Relaxed structures from a DFT study of these cases:
- perovskite CaTiO3 with 1 Y for Ca and 1 Al for Ti in 8 formula units; one quasi-random cell, stress-free
- perovskite YAlO3; stress-free

They can include metastable forms, forms that only their symmetry keeps from distorting, and reference structures, such as a clean host or a free molecule. Many lattices were held, and may come from another functional. Learned potentials proposed many of the starting structures, and made any amorphous part.

A crystal, started in the perovskite structure (1 Al, 7 Ca, 24 O, 7 Ti and 1 Y atoms), loosely relaxed in PBEsol with the lattice free:
40
Lattice="7.5916 0.0816 0.0013 0.0816 7.5983 -0.0026 0.0013 -0.0026 7.5603" pbc="T T T"
O 0.065 2.186 1.49
O 6.142 7.637 1.518
O 2.261 3.804 1.559
O 3.884 6.001 1.56
Ti 1.948 1.921 1.815
Ti 5.749 1.915 1.819
Al 1.995 5.692 1.828
Ti 5.752 5.702 1.83
O 1.676 7.58 2.144
O 3.874 1.611 2.158
O 5.484 3.827 2.189
O 0.1 5.418 2.155
O 6.244 1.643 3.719
O 1.728 2.233 3.724
Ca 3.68 3.634 3.699
Ca 7.486 3.723 3.7
O 2.303 5.508 3.712
O 5.609 6.179 3.72
Y 7.612 7.353 3.684
Ca 3.664 7.457 3.683
O 5.462 3.842 5.24
O 3.88 1.587 5.27
O 0.089 5.394 5.266
O 1.634 7.606 5.284
Ti 1.913 1.903 5.615
Ti 5.728 1.884 5.606
Ti 2.014 5.676 5.62
Ti 5.77 5.677 5.611
O 0.078 2.237 5.95
O 2.319 3.796 5.893
O 3.902 6.065 5.887
O 6.183 7.642 5.919
Ca 0.216 0.139 7.528
Ca 4.029 0.115 7.53
O 2.218 1.519 7.495
O 5.371 2.16 7.499
Ca 0.303 3.941 7.548
Ca 3.952 4.004 7.543
O 5.984 5.339 7.493
O 1.678 5.887 7.509

A crystal, started in the perovskite structure (1 Al, 7 Ca, 24 O, 7 Ti and 1 Y atoms), loosely relaxed in PBEsol with the lattice free:
40
Lattice="7.5981 -0.0006 0.079 -0.0006 7.5638 -0.0018 0.079 -0.0018 7.5861" pbc="T T T"
O 1.583 1.613 0.015
O 1.619 5.936 0.021
Ca 0.184 3.84 0.211
Ca 3.932 3.818 0.19
O 3.832 1.589 1.596
O 2.1 3.793 1.618
O 3.813 5.951 1.642
O 6.106 0.007 1.714
Ti 1.91 1.914 1.901
Ti 5.697 1.906 1.896
Al 1.913 5.678 1.916
Ti 5.693 5.663 1.917
O 5.372 3.776 2.202
O 0.025 5.441 2.222
O 1.675 7.548 2.276
O 7.62 2.126 2.359
Ca 3.661 7.533 3.594
Y 7.413 7.545 3.649
O 2.298 2.167 3.816
O 2.238 5.402 3.804
O 5.483 6.072 3.847
O 5.461 1.493 3.851
Ca 0.268 3.824 3.865
Ca 3.928 3.81 4.014
O 0.078 1.499 5.313
O 6.006 3.788 5.324
O 0.062 6.066 5.339
O 2.364 0.006 5.515
Ti 1.943 1.886 5.681
Ti 5.72 1.88 5.733
Ti 1.957 5.676 5.691
Ti 5.745 5.658 5.738
O 1.557 3.776 5.891
O 3.879 2.24 6.039
O 3.878 5.336 6.001
O 5.532 0.006 6.168
Ca 3.636 7.525 7.514
Ca 7.582 7.54 7.45
O 6.144 2.236 7.643
O 6.095 5.339 7.631

A crystal, started in the perovskite structure (1 Al, 7 Ca, 24 O, 7 Ti and 1 Y atoms), relaxed in PBEsol with the lattice free:
40
Lattice="7.5863 -0.0813 0.0027 -0.0813 7.6033 -0.0025 0.0027 -0.0026 7.5599" pbc="T T T"
Ca 7.489 0.114 0.03
O 5.421 1.416 0.004
Ca 7.379 3.887 0.042
O 1.645 5.369 0.012
Ca 3.565 0.045 0.055
Ca 3.585 3.948 0.055
O 7.55 2.121 1.55
O 5.359 3.741 1.558
O 3.731 5.954 1.616
O 1.492 7.566 1.658
Ti 5.683 1.835 1.886
Ti 1.884 1.881 1.896
Ti 5.606 5.626 1.88
Al 1.85 5.665 1.892
O 3.768 1.557 2.228
O 2.144 3.775 2.169
O -0.042 5.44 2.22
O 6.041 -0.052 2.274
Y 0.118 7.298 3.746
O 1.402 1.632 3.784
O 5.889 2.254 3.785
Ca 3.882 3.564 3.76
Ca 0.183 3.693 3.751
O 5.283 5.407 3.789
O 2.035 6.022 3.767
Ca 3.907 7.391 3.767
O 6.072 -0.045 5.29
O 3.754 1.54 5.328
O 7.526 5.327 5.33
O 2.177 3.772 5.37
Ti 5.72 1.823 5.669
Ti 1.91 1.853 5.668
Ti 1.863 5.644 5.694
Ti 5.617 5.6 5.684
O 1.436 7.582 5.899
O 7.549 2.168 6.02
O 5.316 3.755 6.016
O 3.742 6.025 5.957
O 2.243 2.041 7.554
O 6.003 5.893 7.559

A crystal, started in the perovskite structure (1 Al, 7 Ca, 24 O, 7 Ti and 1 Y atoms), relaxed in r2SCAN+rVV10 with the lattice free:
40
Lattice="7.5921 -0.0696 0.0027 -0.0697 7.609 -0.0025 0.0027 -0.0026 7.5716" pbc="T T T"
Ca 7.502 0.111 0.031
O 5.429 1.433 0.004
Ca 7.406 3.899 0.043
O 1.66 5.393 0.015
Ca 3.576 0.042 0.056
Ca 3.598 3.949 0.054
O 7.561 2.127 1.56
O 5.374 3.751 1.565
O 3.739 5.955 1.632
O 1.516 7.571 1.67
Ti 5.688 1.847 1.89
Ti 1.888 1.888 1.897
Ti 5.618 5.638 1.883
Al 1.861 5.672 1.895
O 3.774 1.57 2.226
O 2.143 3.785 2.16
O -0.03 5.45 2.207
O 6.037 -0.044 2.269
Y 0.125 7.316 3.748
O 1.421 1.643 3.79
O 5.899 2.256 3.79
Ca 3.881 3.588 3.764
Ca 0.179 3.705 3.754
O 5.311 5.418 3.794
O 2.038 6.011 3.769
Ca 3.905 7.405 3.77
O 6.074 -0.038 5.305
O 3.761 1.547 5.343
O 2.185 3.778 5.392
O 7.541 5.34 5.354
Ti 5.719 1.836 5.68
Ti 1.91 1.863 5.68
Ti 5.631 5.615 5.693
Ti 1.872 5.654 5.705
O 1.456 7.59 5.901
O 7.56 2.176 6.024
O 5.327 3.765 6.019
O 3.754 6.031 5.955
O 2.242 2.043 7.567
O 6 5.907 7.57

A crystal, started in the perovskite structure (1 Al, 7 Ca, 24 O, 7 Ti and 1 Y atoms), relaxed in LDA with the lattice free:
40
Lattice="7.5135 -0.087 0.0025 -0.0871 7.5308 -0.0019 0.0025 -0.0019 7.4873" pbc="T T T"
Ca 7.408 0.121 0.027
O 5.366 1.381 0.003
Ca 7.291 3.85 0.038
O 1.62 5.307 0.014
Ca 3.514 0.048 0.053
Ca 3.541 3.925 0.051
O 7.48 2.101 1.526
O 5.296 3.696 1.533
O 3.689 5.9 1.592
O 1.465 7.491 1.634
Ti 5.62 1.816 1.87
Ti 1.86 1.865 1.876
Al 1.828 5.609 1.874
Ti 5.548 5.57 1.862
O 3.733 1.53 2.217
O 2.13 3.74 2.155
O -0.045 5.378 2.204
O 5.987 -0.06 2.255
O 1.386 1.618 3.748
O 5.841 2.231 3.748
Ca 3.845 3.516 3.724
Ca 0.186 3.654 3.714
O 2.018 5.968 3.73
Y 0.113 7.228 3.71
Ca 3.872 7.312 3.732
O 5.219 5.343 3.753
O 6.018 -0.058 5.236
O 3.725 1.513 5.27
O 2.166 3.733 5.312
O 7.451 5.257 5.273
Ti 1.873 1.845 5.619
Ti 5.638 1.81 5.621
Ti 1.837 5.593 5.64
Ti 5.56 5.555 5.63
O 3.704 5.968 5.911
O 1.414 7.506 5.852
O 7.483 2.141 5.972
O 5.259 3.707 5.967
O 2.238 2.027 7.483
O 5.954 5.832 7.486

A crystal, started in the perovskite structure (YAlO3), relaxed in PBEsol with the lattice free:
{"group": "Pnma", "cell": {"a": 5.33, "b": 7.366, "c": 5.163}, "sites": [["Al", "4a", 0, 0, 0], ["O", "4c", 0.0232, 0.25, 0.9128], ["O", "8d", 0.2052, 0.0459, 0.2953], ["Y", "4c", 0.0556, 0.75, 0.5133]]}

A crystal, started in the perovskite structure (YAlO3), relaxed in r2SCAN+rVV10 with the lattice free:
{"group": "Pnma", "cell": {"a": 5.308, "b": 7.363, "c": 5.172}, "sites": [["Al", "4a", 0, 0, 0], ["O", "4c", 0.0207, 0.25, 0.9171], ["O", "8d", 0.2071, 0.0437, 0.2934], ["Y", "4c", 0.0516, 0.75, 0.5116]]}

A crystal, started in the perovskite structure (YAlO3), relaxed in LDA with the lattice free:
{"group": "Pnma", "cell": {"a": 5.284, "b": 7.303, "c": 5.122}, "sites": [["Al", "4a", 0, 0, 0], ["O", "4c", 0.0222, 0.25, 0.914], ["O", "8d", 0.2056, 0.0453, 0.295], ["Y", "4c", 0.0554, 0.75, 0.5131]]}
